Relaxed point defects in CdMg2Zn2S5 (Cmc21)

Each is one defect in a periodic cell, named by the atoms that it adds and removes. Nearby atoms may have rearranged, and its site needn't be the most stable one. Unless it was free, the lattice is the bulk crystal's, which may come from another functional.

Mg in place of one S atom (Cd8Mg17S39Zn16, charge -3, atomic moments summing to 0.5 μB), relaxed in r2SCAN:
80
Lattice="-9.8673 -3.4455 6.4416 9.8673 3.4455 6.4416 -9.8673 10.3365 0" pbc="T T T"
S -2.148 1.009 2.343
S 2.086 1.038 2.34
S -7.79 4.539 2.382
S -3.859 4.634 2.443
S -5.949 8.033 2.431
S -9.862 8.164 2.548
S 0.009 4.576 2.703
Mg -4.052 2.279 3.091
Mg 3.986 2.288 3.146
Zn -11.899 9.205 3.162
Zn -7.85 9.243 3.19
Mg -3.938 9.2 3.204
Zn -7.919 2.381 3.304
Cd -9.864 5.721 3.254
Mg -5.868 5.741 3.268
Zn -1.911 5.734 3.295
Cd 0.128 2.329 4.353
Zn -2.021 1.29 5.34
S -4.144 2.301 5.53
S -12.026 9.152 5.48
S -7.67 9.159 5.506
S -1.953 12.722 5.531
S -6.04 -1.166 5.601
S 4.177 2.34 5.577
S -11.96 2.436 5.648
S -7.893 2.407 5.646
S -2.055 5.891 5.603
S 2.032 5.9 5.596
Zn 2.08 1.29 5.68
S -13.743 5.695 5.678
S -5.962 5.677 5.712
S 5.99 5.757 5.651
S -3.834 9.185 5.653
S -9.859 5.663 5.809
S 0.018 9.089 5.802
S -9.885 -1.279 5.96
Cd -9.854 8.211 6.348
Mg -3.881 4.546 6.421
Mg -15.766 4.591 6.442
Mg 3.915 4.619 6.378
Mg -13.9 8.021 6.406
Mg -5.821 7.992 6.448
Zn -1.962 8.007 6.449
Mg -3.823 11.48 6.438
Zn -7.863 -2.364 6.501
Mg -6.008 1.123 6.452
Mg -13.851 1.166 6.453
Cd -0.009 4.292 6.498
Zn 7.824 4.522 6.501
Zn -11.825 4.593 6.501
Zn -7.89 4.572 6.484
Zn 1.991 8.008 6.468
Cd 0.073 11.55 6.459
Cd -9.928 1.196 6.625
Mg -0.107 1.633 7.063
S -1.929 1.103 8.812
S 1.891 1.096 8.753
S -11.896 4.479 8.828
S -7.823 4.48 8.818
S 3.76 4.615 8.83
S -2.068 7.981 8.806
S -13.684 8.062 8.841
S -5.98 1.191 8.89
S -3.859 4.619 8.893
S -6.006 8.049 8.892
S -9.849 8.161 8.933
S -3.948 11.465 8.863
S -0.035 4.851 9.197
Mg -3.897 2.274 9.632
Mg 3.853 2.286 9.57
Zn -11.798 9.273 9.624
Zn -7.913 9.287 9.625
Zn -7.936 2.297 9.725
Cd -9.857 5.727 9.688
Mg -5.906 5.72 9.652
Mg -3.988 9.181 9.675
Zn -2.01 5.831 9.753
Cd -0.006 2.422 9.954
S -7.769 9.284 11.97
S -5.999 5.743 12.101

Cd in place of one S atom (Cd9Mg16S39Zn16, charge +4), relaxed in r2SCAN:
80
Lattice="-9.8673 -3.4455 6.4416 9.8673 3.4455 6.4416 -9.8673 10.3365 0" pbc="T T T"
S -2.301 0.907 2.313
S -7.781 4.431 2.33
S -3.868 4.576 2.447
S 2 1.127 2.499
S -6.013 8.072 2.468
S -9.84 8.163 2.529
S -6.037 1.125 2.588
S 0.009 4.668 2.585
Cd -0.364 2.133 3.009
Cd -9.843 5.678 3.195
Mg -5.898 5.741 3.214
Zn -2.018 5.767 3.24
Mg -3.942 9.133 3.2
Zn -7.937 2.327 3.31
Mg -4.022 2.317 3.328
Zn -11.805 9.136 3.257
Zn -7.883 9.181 3.263
Cd 2.015 3.379 4.155
S 2 5.715 5.505
S -2.046 12.725 5.535
S -11.865 2.421 5.558
S -7.832 2.434 5.623
S -2.068 5.817 5.561
S -11.784 9.323 5.567
S -7.745 9.302 5.594
S -3.84 2.309 5.745
S 0.108 2.259 5.68
S -13.708 5.631 5.679
S -9.859 5.626 5.735
S -5.99 5.737 5.653
S 6.014 5.761 5.676
S -3.855 9.112 5.65
S -0.023 9.07 5.763
S -9.899 -1.287 5.877
S -5.925 -1.187 5.876
Mg -13.59 7.922 6.347
Mg -13.731 1.218 6.441
Cd -9.868 1.2 6.431
Mg -5.915 1.249 6.401
Zn 7.835 4.519 6.44
Zn -7.88 4.631 6.406
Zn -1.969 7.954 6.445
Cd 0.065 11.549 6.415
Zn -7.957 -2.361 6.479
Zn -2.043 1.083 6.489
Mg -15.745 4.554 6.474
Zn -11.794 4.553 6.46
Mg -3.986 4.646 6.492
Cd -9.786 8.016 6.475
Mg -5.868 8.014 6.5
Zn 1.935 8.15 6.485
Cd -0.123 4.704 6.624
Zn 1.513 0.797 6.712
Mg -3.451 11.195 6.669
Mg 3.975 5.352 6.802
Mg -5.757 -1.247 8.423
S -7.816 4.631 8.75
S -2.032 1.054 8.797
S -11.895 4.45 8.788
S -2.02 7.917 8.767
S -13.589 7.977 8.809
S 2.053 1.056 8.878
S -3.875 4.601 8.923
S -5.989 8.052 8.927
S -6.049 1.124 8.96
S -9.816 8.19 9.009
S -3.872 11.437 9.002
S -0.008 4.685 9.094
Zn -7.982 2.574 9.544
Zn -11.792 9.22 9.633
Mg -3.939 2.299 9.682
Cd -9.918 5.741 9.662
Mg -5.875 5.753 9.703
Zn -1.997 5.778 9.673
Mg -3.933 9.077 9.703
Zn -7.845 9.19 9.726
Cd -0.02 2.245 9.773
Mg 3.991 2.253 9.76
S -5.987 5.659 12.147
S -7.752 9.308 12.059

Cd in place of one S atom (Cd9Mg16S39Zn16, charge -2), loosely relaxed in r2SCAN:
80
Lattice="-9.8673 -3.4455 6.4416 9.8673 3.4455 6.4416 -9.8673 10.3365 0" pbc="T T T"
S -2.076 1.003 2.21
S 2.026 1.028 2.239
S 0.007 4.88 2.294
S -7.756 4.593 2.365
S -5.982 1.207 2.46
S -3.827 4.595 2.497
S -5.981 8.058 2.479
S -9.865 8.145 2.576
Mg -3.876 2.249 3.231
Cd -0.069 2.389 3.162
Cd -9.868 5.678 3.243
Zn -1.908 5.796 3.209
Zn -11.844 9.241 3.167
Zn -7.897 9.262 3.192
Mg 3.83 2.285 3.259
Zn -7.8 2.448 3.296
Mg -5.833 5.754 3.272
Mg -3.985 9.215 3.261
S -9.891 -1.287 5.512
S -2.071 5.988 5.54
S 2.077 5.98 5.543
S -11.985 9.033 5.518
S -7.739 9.047 5.54
S -11.999 2.412 5.623
S -7.677 2.415 5.624
S -2.126 12.71 5.586
S -6.005 -1.143 5.699
S -3.683 2.172 5.693
Cd 0.024 2.247 5.733
S 3.643 2.225 5.715
S -5.888 5.625 5.712
S -13.765 5.701 5.686
S 5.933 5.701 5.688
S -3.911 9.241 5.701
S -9.847 5.54 5.791
S 0 9.116 5.8
Cd -9.837 1.136 6.179
Zn 7.938 4.607 6.33
Zn -7.997 -2.28 6.354
Mg -3.789 4.519 6.425
Mg 3.854 4.576 6.435
Cd -9.86 8.017 6.438
Mg -4.106 11.562 6.443
Mg -13.849 1.112 6.494
Mg -5.791 1.158 6.49
Zn -7.836 4.548 6.493
Mg -15.779 4.595 6.484
Zn -11.86 4.552 6.485
Cd 0.007 4.757 6.54
Mg -5.817 7.931 6.481
Mg -13.93 7.982 6.504
Zn -2.006 8.096 6.454
Zn 2.001 8.081 6.464
Cd -0.058 11.57 6.477
Zn -1.915 0.723 6.558
Zn 1.86 0.715 6.664
Cd 0.059 2.467 8.54
S -7.788 4.541 8.822
S -11.946 4.552 8.813
S -2.107 8.025 8.799
S -2.106 0.981 8.86
S -6.011 1.174 8.932
S -3.815 4.601 8.888
S -5.992 8.017 8.92
S -13.808 8.077 8.942
S -3.895 11.536 8.88
S 2.17 0.943 8.954
S -9.883 8.15 8.994
S 0.028 5.007 9.248
Zn -7.94 2.342 9.653
Mg -3.964 2.283 9.695
Mg 3.974 2.342 9.705
Cd -9.864 5.696 9.689
Mg -5.844 5.71 9.683
Zn -2.017 5.878 9.734
Zn -11.865 9.187 9.714
Mg -4.016 9.241 9.681
Zn -7.9 9.145 9.76
S -5.963 5.754 12.128
S -7.829 9.253 12.072

Cd in place of one S atom (Cd9Mg16S39Zn16, charge -4), loosely relaxed in r2SCAN:
80
Lattice="-9.8673 -3.4455 6.4416 9.8673 3.4455 6.4416 -9.8673 10.3365 0" pbc="T T T"
S -2.079 1.002 2.24
S 2.076 1.001 2.231
S -7.813 4.55 2.387
S -0.038 4.744 2.394
S -5.95 7.981 2.431
S -6.025 1.185 2.476
S -3.855 4.602 2.523
S -9.832 8.159 2.607
Mg -3.923 2.237 3.218
Mg 3.919 2.247 3.216
Zn -11.843 9.237 3.239
Zn -7.824 9.24 3.225
Zn -7.875 2.395 3.319
Mg -5.887 5.711 3.305
Zn -1.918 5.765 3.264
Mg -3.972 9.13 3.265
Cd 0.002 2.264 3.365
Cd -9.865 5.721 3.41
S -9.906 -1.334 5.511
S -12.169 9.09 5.5
S -7.512 9.133 5.486
S -4.13 2.247 5.645
S 4.163 2.324 5.633
S -2.039 5.875 5.597
S 2.015 5.876 5.597
S -1.947 12.666 5.587
S -6.042 -1.174 5.737
S -12.011 2.426 5.653
S -7.872 2.416 5.654
S -13.752 5.63 5.684
S -5.939 5.609 5.739
S -3.811 9.136 5.705
S 0.025 9.081 5.738
S 5.944 5.746 5.759
Cd 0.004 1.985 5.909
S -9.864 5.737 5.903
Cd -9.938 1.062 6.273
Zn -8.002 -2.327 6.359
Zn -2.237 1.048 6.397
Zn 2.272 1.115 6.375
Mg -15.76 4.536 6.448
Zn 7.928 4.554 6.367
Mg -13.858 1.147 6.53
Mg -6.04 1.124 6.534
Mg -3.86 4.504 6.459
Zn -11.757 4.591 6.488
Zn -7.966 4.588 6.485
Mg 3.888 4.579 6.464
Mg -13.94 7.918 6.501
Mg -5.79 7.906 6.496
Zn -1.921 8.006 6.467
Zn 1.959 7.997 6.477
Mg -3.831 11.453 6.459
Cd 0.07 11.504 6.53
Cd -0.006 4.492 6.594
Cd -9.841 9.647 6.6
Cd -0.022 2.263 8.67
S -11.905 4.503 8.84
S -7.83 4.499 8.839
S -2.042 7.998 8.819
S -2.331 0.952 8.905
S 2.302 0.981 8.895
S -3.843 4.59 8.925
S -13.761 7.972 8.931
S -5.958 7.98 8.934
S -9.85 8.265 8.894
S -3.843 11.476 8.876
S -6.104 1.162 8.968
S -0.015 4.901 9.243
Cd -9.866 5.832 9.578
Zn -8.019 2.317 9.704
Mg -5.888 5.679 9.677
Zn -11.851 9.183 9.699
Zn -7.867 9.212 9.698
Mg -3.976 9.195 9.688
Mg -4.07 2.283 9.777
Mg 4.05 2.322 9.75
Zn -2.01 5.851 9.762
S -7.775 9.229 12.028
S -6.005 5.683 12.126

Cd in place of one S atom (Cd9Mg16S39Zn16, charge +3, atomic moments summing to 0.5 μB), relaxed in r2SCAN:
80
Lattice="-9.8673 -3.4455 6.4416 9.8673 3.4455 6.4416 -9.8673 10.3365 0" pbc="T T T"
S -2.168 0.987 2.34
S -7.806 4.457 2.332
S 1.998 1.091 2.442
S -3.882 4.599 2.447
S -6.015 8.061 2.463
S -9.851 8.153 2.53
S -6.021 1.138 2.581
S -0.027 4.701 2.571
Cd -0.2 2.243 3.121
Cd -9.861 5.678 3.209
Mg -5.915 5.733 3.223
Zn -2.015 5.777 3.225
Mg -3.956 9.145 3.197
Zn -7.89 9.193 3.226
Zn -7.937 2.347 3.288
Mg -3.978 2.321 3.289
Zn -11.791 9.195 3.255
Cd 2.565 3.09 4.651
S 2 5.78 5.537
S -2.047 12.746 5.546
S -11.906 2.412 5.554
S -7.85 2.429 5.605
S -2.087 5.842 5.556
S -11.818 9.327 5.57
S -7.771 9.312 5.572
S 0.006 2.246 5.736
S -3.859 2.31 5.721
S -13.724 5.646 5.664
S -6.016 5.736 5.668
S 6.016 5.744 5.677
S -3.874 9.138 5.652
S -9.886 -1.263 5.824
S -9.868 5.626 5.753
S -0.022 9.07 5.759
S -5.941 -1.181 5.871
Mg -13.787 1.201 6.442
Mg -5.926 1.262 6.408
Zn -7.898 4.606 6.445
Mg -13.622 7.936 6.35
Zn -1.974 7.979 6.439
Cd 0.052 11.538 6.417
Zn -7.977 -2.37 6.467
Zn -2.033 1.111 6.479
Cd -9.893 1.215 6.452
Zn -11.814 4.549 6.455
Mg -15.759 4.561 6.464
Mg -3.993 4.642 6.475
Zn 7.876 4.551 6.463
Cd -9.814 8.036 6.468
Mg -5.892 8.026 6.481
Zn 1.942 8.083 6.459
Cd -0.113 4.716 6.565
Mg -3.52 11.251 6.642
Zn 1.578 0.869 6.657
Mg 3.984 5.088 6.708
Mg -5.788 -1.231 8.447
S -2.05 1.049 8.796
S -11.91 4.471 8.783
S -7.816 4.533 8.782
S -2.041 7.925 8.765
S -13.606 7.988 8.812
S -6.049 1.134 8.943
S 2.057 1.067 8.856
S -3.881 4.599 8.911
S -5.999 8.049 8.911
S -9.827 8.173 9.006
S -3.866 11.48 8.992
S -0.012 4.706 9.055
Zn -7.983 2.422 9.589
Zn -11.799 9.222 9.638
Mg -3.958 2.291 9.672
Cd -0.031 2.263 9.725
Cd -9.89 5.706 9.654
Mg -5.899 5.736 9.684
Zn -2.006 5.779 9.668
Mg -3.95 9.106 9.684
Zn -7.862 9.198 9.697
Mg 3.98 2.268 9.768
S -7.77 9.301 12.031
S -6.007 5.684 12.128

Cd in place of one S atom (Cd9Mg16S39Zn16, charge -1, atomic moments summing to 0.5 μB), loosely relaxed in r2SCAN:
80
Lattice="-9.8673 -3.4455 6.4416 9.8673 3.4455 6.4416 -9.8673 10.3365 0" pbc="T T T"
S -2.107 0.994 2.185
S 2.055 1.025 2.222
S -7.772 4.568 2.357
S 0.004 4.746 2.393
S -6.008 1.202 2.463
S -3.847 4.606 2.49
S -5.984 8.058 2.474
S -9.859 8.154 2.583
Cd -0.064 2.215 3.184
Mg -3.908 2.262 3.177
Mg 3.887 2.274 3.202
Cd -9.869 5.679 3.241
Zn -1.91 5.763 3.203
Zn -11.844 9.242 3.155
Mg -3.971 9.193 3.249
Zn -7.885 9.264 3.188
Zn -7.818 2.443 3.314
Mg -5.86 5.753 3.26
S -9.871 -1.284 5.482
S -2.054 5.929 5.549
S -11.955 9.158 5.526
S -7.755 9.161 5.546
S -11.976 2.421 5.647
S -7.758 2.434 5.64
S 2.034 5.888 5.564
S -2.067 12.718 5.559
S -5.99 -1.139 5.7
S -3.839 2.254 5.656
S 3.793 2.267 5.675
S -13.751 5.702 5.679
S -5.948 5.665 5.703
S 5.961 5.723 5.682
S -3.891 9.215 5.693
Cd 0.025 2.193 5.778
S -9.861 5.597 5.794
S 0.002 9.092 5.803
Zn -7.985 -2.286 6.334
Cd -9.863 1.105 6.27
Zn 7.965 4.611 6.308
Mg -3.868 4.59 6.446
Mg 3.908 4.608 6.447
Cd -9.848 8.069 6.444
Mg -3.994 11.539 6.444
Mg -13.847 1.136 6.488
Mg -5.898 1.165 6.491
Mg -15.773 4.587 6.475
Zn -11.849 4.567 6.497
Zn -7.875 4.571 6.512
Mg -13.891 7.989 6.467
Mg -5.85 7.97 6.46
Zn 1.989 8.026 6.452
Zn -1.995 8.057 6.453
Cd -0.016 11.55 6.476
Zn -2.289 0.821 6.571
Zn 2.177 0.852 6.634
Cd -0.025 4.773 6.66
Cd 0.078 2.446 8.589
S -2.103 0.994 8.829
S -11.929 4.518 8.825
S -7.805 4.508 8.838
S -2.096 8.005 8.799
S 2.193 0.953 8.928
S -6.001 1.175 8.933
S -3.828 4.613 8.897
S -5.991 8.01 8.901
S -13.766 8.056 8.908
S -3.883 11.519 8.888
S -9.865 8.149 8.988
S 0.009 4.976 9.263
Zn -7.948 2.31 9.656
Mg -3.968 2.304 9.698
Mg 3.997 2.346 9.715
Cd -9.866 5.694 9.697
Mg -5.871 5.707 9.683
Zn -7.881 9.14 9.735
Zn -11.847 9.173 9.687
Mg -4.008 9.215 9.674
Zn -2.036 5.878 9.765
S -7.811 9.257 12.046
S -5.987 5.73 12.127

Cd in place of one S atom (Cd9Mg16S39Zn16, charge -3, atomic moments summing to 0.5 μB), loosely relaxed in r2SCAN:
80
Lattice="-9.8673 -3.4455 6.4416 9.8673 3.4455 6.4416 -9.8673 10.3365 0" pbc="T T T"
S -2.052 1.027 2.24
S 2.064 1.013 2.232
S -7.81 4.564 2.379
S -0.029 4.742 2.395
S -5.959 8.002 2.428
S -6.009 1.193 2.481
S -3.853 4.603 2.517
S -9.842 8.158 2.596
Mg -3.906 2.248 3.208
Mg 3.908 2.257 3.205
Zn -7.84 9.24 3.192
Zn -11.837 9.252 3.201
Zn -7.861 2.418 3.31
Mg -5.884 5.723 3.287
Zn -1.917 5.764 3.259
Mg -3.969 9.136 3.26
Cd 0.014 2.276 3.371
Cd -9.866 5.714 3.405
S -9.9 -1.318 5.483
S -12.166 9.073 5.486
S -7.537 9.107 5.482
S -7.823 2.419 5.641
S -2.027 5.875 5.598
S 2.007 5.865 5.596
S -1.998 12.688 5.6
S -6.029 -1.162 5.727
S -3.979 2.235 5.664
S 3.999 2.296 5.654
S -11.992 2.42 5.651
S -13.754 5.631 5.681
S -5.938 5.605 5.723
S 5.944 5.735 5.745
S -3.826 9.148 5.702
S 0.022 9.087 5.732
Cd 0.004 1.95 5.939
S -9.861 5.738 5.897
Cd -9.903 1.078 6.269
Zn -8.001 -2.305 6.354
Mg -15.77 4.537 6.441
Zn 7.94 4.58 6.359
Mg -3.901 11.474 6.439
Zn -2.282 0.872 6.523
Zn 2.314 0.913 6.515
Mg -13.85 1.147 6.521
Mg -5.973 1.147 6.512
Mg -3.863 4.53 6.46
Zn -11.755 4.588 6.482
Zn -7.966 4.588 6.481
Mg 3.892 4.595 6.47
Mg -13.953 7.904 6.507
Mg -5.781 7.894 6.497
Zn -1.924 8.017 6.465
Zn 1.955 7.998 6.474
Cd 0.037 11.512 6.515
Cd -0.012 4.506 6.576
Cd -9.852 9.562 6.6
Cd -0.024 2.334 8.725
S -11.911 4.499 8.834
S -7.822 4.496 8.833
S -2.049 8.009 8.813
S -2.304 0.957 8.906
S 2.274 0.981 8.9
S -3.839 4.605 8.921
S -13.765 7.993 8.939
S -5.968 7.999 8.931
S -9.861 8.257 8.907
S -3.849 11.497 8.863
S -6.081 1.167 8.952
S -0.008 4.94 9.221
Cd -9.865 5.805 9.577
Zn -8.006 2.317 9.696
Mg 4.052 2.333 9.741
Mg -5.891 5.691 9.679
Zn -11.849 9.173 9.722
Zn -7.881 9.191 9.717
Mg -3.975 9.208 9.683
Mg -4.069 2.305 9.763
Zn -2.013 5.871 9.763
S -7.793 9.247 12.039
S -6.004 5.68 12.125

Zn in place of one S atom (Cd8Mg16S39Zn17, charge +2), relaxed in r2SCAN:
80
Lattice="-9.8673 -3.4455 6.4416 9.8673 3.4455 6.4416 -9.8673 10.3365 0" pbc="T T T"
S -2.042 1.053 2.345
S 2.047 1.055 2.342
S -7.816 4.473 2.327
S -3.874 4.608 2.443
S -6.021 1.148 2.459
S -5.985 8.049 2.451
S -9.861 8.151 2.548
S 0 4.698 2.606
Zn -11.847 9.209 3.133
Zn -7.871 9.208 3.124
Zn -7.882 2.336 3.248
Mg -3.977 2.288 3.162
Cd 0.002 2.284 3.25
Mg 3.983 2.282 3.157
Cd -9.873 5.672 3.185
Mg -5.914 5.72 3.207
Zn -1.998 5.77 3.196
Mg -3.947 9.179 3.202
Zn 0.003 0.741 5.408
S -2.126 5.866 5.54
S 2.107 5.855 5.536
S -11.836 9.293 5.548
S -7.898 9.289 5.541
S -3.934 2.303 5.632
S 3.937 2.305 5.627
S -11.92 2.381 5.57
S -7.855 2.39 5.573
S -2.012 12.749 5.563
S -9.849 -1.267 5.748
S -5.967 -1.169 5.691
S -9.87 5.564 5.736
S -13.718 5.712 5.651
S -6.022 5.713 5.656
S 6.008 5.718 5.689
S -3.913 9.196 5.657
S -0.007 9.044 5.79
Zn -7.882 -2.328 6.434
Mg -13.835 1.156 6.436
Mg -5.97 1.156 6.44
Zn -11.851 4.535 6.441
Zn -7.891 4.546 6.45
Mg -15.753 4.602 6.438
Zn 7.914 4.575 6.437
Mg -13.821 7.999 6.426
Mg -5.904 8.008 6.424
Zn -2.032 8.049 6.431
Zn 2.017 8.04 6.432
Mg -3.892 11.506 6.438
Cd 0.031 11.516 6.426
Cd -9.889 1.178 6.476
Mg -3.999 4.613 6.472
Mg 3.981 4.613 6.472
Zn -2.396 0.986 6.584
Zn 2.412 0.975 6.578
Cd -0.01 5.165 6.566
Cd -9.865 7.911 6.551
S -2.053 1.046 8.809
S 2.055 1.039 8.802
S -11.917 4.481 8.776
S -7.819 4.487 8.78
S -2.065 7.919 8.766
S -5.991 1.162 8.884
S -3.876 4.6 8.899
S -13.707 8.055 8.861
S -6.007 8.06 8.86
S -3.875 11.497 8.89
S -0.009 4.717 8.997
S -9.86 8.144 9.039
Zn -7.875 2.33 9.633
Mg -5.916 5.737 9.65
Mg -3.962 9.162 9.648
Mg -3.987 2.301 9.697
Cd 0.002 2.273 9.656
Mg 3.978 2.297 9.694
Cd -9.87 5.654 9.69
Zn -2.013 5.776 9.684
Zn -11.842 9.191 9.68
Zn -7.874 9.185 9.687
S -7.793 9.294 12.01
S -5.989 5.74 12.097

Zn in place of one S atom (Cd8Mg16S39Zn17, charge +4), relaxed in r2SCAN:
80
Lattice="-9.8673 -3.4455 6.4416 9.8673 3.4455 6.4416 -9.8673 10.3365 0" pbc="T T T"
S -7.805 4.501 2.34
S -2.088 1.073 2.359
S 2.1 1.077 2.356
S -3.85 4.617 2.446
S -5.882 8.006 2.435
S -6.022 1.18 2.476
S -9.863 8.195 2.527
Cd 0.004 2.37 2.567
S -0.003 4.799 2.585
Zn -12.051 9.22 2.933
Zn -7.665 9.224 2.94
Mg -4.01 2.333 3.212
Mg 4.015 2.345 3.197
Cd -9.87 5.624 3.193
Mg -5.886 5.684 3.235
Zn -2.021 5.813 3.213
Mg -3.891 9.211 3.217
Zn -7.882 2.363 3.254
Zn -9.863 9.236 4.528
S -2.131 5.913 5.549
S 2.097 5.895 5.547
S -11.943 2.424 5.573
S -7.835 2.436 5.569
S -13.692 5.725 5.648
S -11.833 9.316 5.586
S -7.89 9.318 5.583
S -2.056 12.778 5.631
S -5.939 -1.118 5.71
S -3.893 2.313 5.67
S 3.873 2.325 5.655
S -9.864 5.624 5.74
S -6.011 5.694 5.665
S 5.982 5.745 5.704
S -3.937 9.217 5.658
S -9.847 -1.22 5.835
S -0.01 9.065 5.875
Cd 0.041 11.544 6.211
Zn -7.831 -2.278 6.413
Mg -13.839 1.18 6.446
Cd -9.89 1.305 6.441
Mg -15.694 4.579 6.422
Zn 7.864 4.621 6.411
Mg -13.855 7.971 6.445
Mg -5.863 7.955 6.429
Mg -3.954 11.514 6.419
Mg -5.965 1.213 6.462
Zn -11.835 4.554 6.456
Zn -7.892 4.567 6.465
Mg -3.973 4.629 6.495
Mg 3.955 4.645 6.495
Zn -2.063 8.08 6.451
Zn 2.043 8.065 6.451
Cd -0.019 5.283 6.608
Zn -2.48 0.935 6.69
Zn 2.461 0.948 6.683
Cd -9.857 7.781 6.914
S -11.886 4.518 8.78
S -7.816 4.517 8.785
S -2.069 7.95 8.776
S -2.058 1.072 8.873
S 2.011 1.061 8.864
S -5.992 1.197 8.899
S -3.863 4.638 8.911
S -13.705 8.086 8.875
S -6.031 8.075 8.853
S -3.99 11.46 8.873
S -0.01 4.757 9.019
S -9.859 8.163 9.29
Mg -5.91 5.75 9.649
Cd -0.022 2.341 9.71
Mg 3.923 2.347 9.722
Zn -7.858 2.369 9.652
Mg -4.004 2.354 9.718
Zn -2.012 5.807 9.699
Mg -3.981 9.131 9.663
Zn -11.888 9.24 9.746
Cd -9.848 5.595 9.785
Zn -7.821 9.229 9.756
S -5.987 5.749 12.086
S -7.734 9.33 12.078

Zn in place of one S atom (Cd8Mg16S39Zn17, charge -2), relaxed in r2SCAN:
80
Lattice="-9.8673 -3.4455 6.4416 9.8673 3.4455 6.4416 -9.8673 10.3365 0" pbc="T T T"
S -2.041 1.064 2.33
S -7.82 4.5 2.332
S -0.018 4.878 2.342
S -5.999 1.148 2.426
S 1.853 1.162 2.436
S -3.859 4.646 2.441
S -6.044 8.084 2.504
S -9.846 8.169 2.612
Zn -7.951 2.274 3.119
Mg -3.962 2.292 3.185
Mg 3.858 2.286 3.23
Cd -9.872 5.699 3.246
Mg -5.911 5.74 3.219
Zn -1.947 5.827 3.228
Zn -11.847 9.242 3.212
Mg -3.988 9.17 3.263
Zn -7.913 9.344 3.301
Mg -5.79 -1.119 3.36
Cd -0.247 2.579 3.643
S -11.94 2.437 5.47
S -7.865 2.426 5.473
S 2.211 5.973 5.473
S -12.093 9.029 5.526
S -9.888 -1.282 5.614
S -4.008 2.238 5.629
S -1.93 5.785 5.553
S -7.772 9.417 5.63
S -1.993 12.717 5.609
S 4.052 2.307 5.674
S -13.776 5.652 5.672
S -5.959 5.721 5.661
S 6.037 5.773 5.681
S -3.849 9.125 5.699
S -0.002 9.075 5.746
S -6.042 -1.164 5.794
S -9.86 5.704 5.795
Cd 0.379 4.252 5.945
Zn -0.033 1.736 6.102
Zn -2.144 0.906 6.298
Cd -9.908 1.161 6.288
Mg -13.808 1.194 6.43
Zn -11.815 4.574 6.422
Zn -7.893 4.581 6.386
Mg -3.878 4.564 6.378
Mg 4.012 4.618 6.416
Zn 7.922 4.58 6.444
Zn -1.947 7.923 6.417
Zn 1.974 8.048 6.44
Mg -5.939 8.053 6.432
Cd -9.862 8.265 6.442
Mg -3.878 11.455 6.449
Zn -7.992 -2.288 6.536
Mg -6.008 1.181 6.452
Mg -15.791 4.586 6.505
Mg -13.948 7.928 6.528
Cd 0.023 11.507 6.516
Zn 2.155 1.432 6.761
S -7.802 4.554 8.731
S -2.182 0.978 8.808
S -11.945 4.544 8.768
S -3.857 4.591 8.848
S 0.003 4.673 8.759
S -2.041 7.938 8.766
S -6.04 1.175 8.89
S -5.99 8.024 8.896
S -3.845 11.479 8.885
S -13.797 8.033 8.958
S -9.863 8.201 9.015
S 2.249 0.991 9.07
Cd 0.004 2.174 9.382
Zn -7.922 2.384 9.59
Cd -9.867 5.728 9.625
Zn -1.912 5.726 9.552
Mg -3.995 2.281 9.679
Mg -5.869 5.719 9.65
Zn -11.881 9.215 9.719
Mg -3.962 9.165 9.66
Zn -7.853 9.163 9.78
S -5.988 5.757 12.109
S -7.812 9.29 12.118

Zn in place of one S atom (Cd8Mg16S39Zn17, charge -4), loosely relaxed in r2SCAN:
80
Lattice="-9.8673 -3.4455 6.4416 9.8673 3.4455 6.4416 -9.8673 10.3365 0" pbc="T T T"
S -2.03 1.015 2.25
S 2.038 1.009 2.251
S -7.816 4.521 2.364
S -0.042 4.662 2.432
S -5.958 7.969 2.409
S -6.015 1.157 2.458
S -3.858 4.591 2.489
S -9.835 8.132 2.572
Mg -3.916 2.225 3.176
Mg 3.93 2.233 3.17
Mg -3.967 9.102 3.244
Zn -11.833 9.231 3.209
Zn -7.838 9.224 3.197
Zn -7.89 2.352 3.281
Mg -5.894 5.693 3.275
Zn -1.918 5.737 3.252
Cd -9.865 5.699 3.382
Cd 0.011 2.217 3.592
S -9.897 -1.349 5.479
S -12.144 9.103 5.475
S -7.53 9.153 5.461
S -4.1 2.247 5.609
S 4.125 2.315 5.598
S -11.982 2.39 5.621
S -7.871 2.371 5.622
S -2.026 5.834 5.585
S 2.003 5.831 5.57
S -1.974 12.655 5.578
S -6.03 -1.202 5.734
S -13.753 5.615 5.657
S -5.96 5.604 5.713
S 5.957 5.726 5.746
S -3.814 9.104 5.686
S 0.025 9.059 5.703
S -9.865 5.706 5.876
Zn -0.008 1.898 6.023
Cd -9.925 1.02 6.313
Zn -2.177 1.093 6.327
Zn 2.19 1.177 6.308
Zn -8.008 -2.335 6.374
Mg -15.763 4.515 6.425
Mg -3.879 4.506 6.438
Zn 7.952 4.545 6.371
Mg 3.898 4.572 6.445
Zn -1.913 7.973 6.446
Mg -3.868 11.43 6.434
Mg -13.852 1.136 6.496
Mg -6.009 1.11 6.503
Cd -0.006 4.336 6.469
Zn -7.974 4.544 6.453
Zn -11.762 4.561 6.453
Mg -13.904 7.908 6.477
Mg -5.82 7.906 6.475
Zn 1.946 7.955 6.453
Cd 0.054 11.483 6.495
Cd -9.836 9.674 6.58
Cd -0.02 2.23 8.649
S -11.9 4.47 8.811
S -7.838 4.472 8.812
S -2.041 7.971 8.798
S -2.33 0.94 8.865
S 2.302 0.97 8.866
S -6.093 1.154 8.939
S -3.848 4.575 8.904
S -13.749 7.948 8.913
S -5.97 7.967 8.917
S -9.85 8.262 8.871
S -3.837 11.465 8.855
S -0.011 4.857 9.15
Cd -9.868 5.823 9.538
Zn -8.022 2.289 9.675
Mg 4.05 2.296 9.741
Mg -5.897 5.66 9.654
Zn -1.985 5.812 9.723
Zn -11.849 9.184 9.685
Zn -7.871 9.212 9.693
Mg -3.974 9.176 9.657
Mg -4.059 2.267 9.759
S -7.779 9.22 12.026
S -6.015 5.656 12.103
